Relaxed structures from a DFT study of perovskite GdScO3; (001) film at +3% biaxial strain

They can include metastable forms, forms that only their symmetry keeps from distorting, and reference structures, such as a clean host or a free molecule. Many lattices were held, and may come from another functional. Learned potentials proposed many of the starting structures, and made any amorphous part.

A crystal, started in the perovskite structure (GdScO3), relaxed in PBEsol while clamped as a (001) film:
{"group": "Cc", "cell": {"a": 9.551, "b": 5.738, "c": 5.738, "beta": 124.54}, "sites": [["Gd", "4a", 0.2838, 0.247, 0.595], ["O", "4a", 0.0393, 0.4292, 0.4621], ["O", "4a", 0.2491, 0.1354, 0.9613], ["O", "4a", 0.4266, 0.4624, 0.4614], ["Sc", "4a", 0.0033, 0.2506, 0.7623]]}

A crystal, started in the perovskite structure (GdScO3), relaxed in r2SCAN+rVV10 while clamped as a (001) film:
{"group": "Cc", "cell": {"a": 9.582, "b": 5.753, "c": 5.753, "beta": 124.66}, "sites": [["Gd", "4a", 0.2826, 0.2469, 0.5918], ["O", "4a", 0.0396, 0.4301, 0.4633], ["O", "4a", 0.2491, 0.136, 0.9624], ["O", "4a", 0.4276, 0.4615, 0.463], ["Sc", "4a", 0.0032, 0.2506, 0.7617]]}

A crystal, started in the perovskite structure (GdScO3), relaxed in LDA while clamped as a (001) film:
{"group": "Cc", "cell": {"a": 9.482, "b": 5.687, "c": 5.687, "beta": 124.75}, "sites": [["Gd", "4a", 0.2829, 0.247, 0.5926], ["O", "4a", 0.039, 0.4302, 0.4635], ["O", "4a", 0.2494, 0.1361, 0.9613], ["O", "4a", 0.4274, 0.463, 0.4623], ["Sc", "4a", 0.0033, 0.2506, 0.7625]]}
